Relaxed crystal structures

Bi3O4Cl (P4/mmm), relaxed in r2SCAN:
{"group": "P4/mmm", "cell": {"a": 3.921, "c": 9.111}, "sites": [["Bi", "1a", 0, 0, 0], ["Bi", "2h", 0.5, 0.5, 0.2824], ["O", "4i", 0, 0.5, 0.1636], ["Cl", "1b", 0, 0, 0.5]]}

Lu3O4F (Cc), relaxed in r2SCAN:
{"group": "Cc", "cell": {"a": 6.645, "b": 11.116, "c": 6.088, "beta": 106.48}, "sites": [["Lu", "4a", 0.389, 0.0706, 0.1512], ["Lu", "4a", 0.8959, 0.9053, 0.1096], ["Lu", "4a", 0.92, 0.2686, 0.14], ["O", "4a", 0.2829, 0.2466, 0.2599], ["O", "4a", 0.2441, 0.0884, 0.7662], ["O", "4a", 0.9071, 0.0814, 0.2631], ["O", "4a", 0.5526, 0.0693, 0.5147], ["F", "4a", 0.5604, 0.2198, 0.0369]]}

Lu3O4I (Cmcm), relaxed in r2SCAN:
{"group": "Cmcm", "cell": {"a": 3.741, "b": 12.258, "c": 10.813}, "sites": [["Lu", "4c", 0, 0.0718, 0.25], ["Lu", "8f", 0, 0.3664, 0.4778], ["O", "8f", 0, 0.1763, 0.4346], ["O", "8f", 0, 0.5192, 0.3708], ["I", "4c", 0, 0.8139, 0.25]]}

Lu3O4I (Cmcm), relaxed in r2SCAN:
{"group": "Cmcm", "cell": {"a": 4.048, "b": 11.632, "c": 11.378}, "sites": [["Lu", "4c", 0, 0.3885, 0.25], ["Lu", "8f", 0, 0.6949, 0.3944], ["O", "4c", 0, 0.8187, 0.25], ["O", "4c", 0, 0.5739, 0.25], ["O", "8f", 0, 0.2735, 0.4085], ["I", "4a", 0, 0, 0]]}

Lu3AuO4 (Cmcm), relaxed in r2SCAN:
{"group": "Cmcm", "cell": {"a": 3.993, "b": 11.401, "c": 11.345}, "sites": [["Lu", "4c", 0, 0.3841, 0.25], ["Lu", "8f", 0, 0.6883, 0.3967], ["O", "4c", 0, 0.8133, 0.25], ["O", "4c", 0, 0.5686, 0.25], ["O", "8f", 0, 0.2702, 0.41], ["Au", "4a", 0, 0, 0]]}

Lu3O4F (Cmc21), relaxed in r2SCAN:
{"group": "Cmc2_1", "cell": {"a": 3.587, "b": 12.27, "c": 10.307}, "sites": [["Lu", "4a", 0, 0.0609, 0.25], ["Lu", "4a", 0, 0.3775, 0.4655], ["Lu", "4a", 0, 0.3499, 0.0229], ["O", "4a", 0, 0.1958, 0.4245], ["O", "4a", 0, 0.1748, 0.0833], ["O", "4a", 0, 0.5351, 0.3695], ["O", "4a", 0, 0.5006, 0.1245], ["F", "4a", 0, 0.8765, 0.316]]}
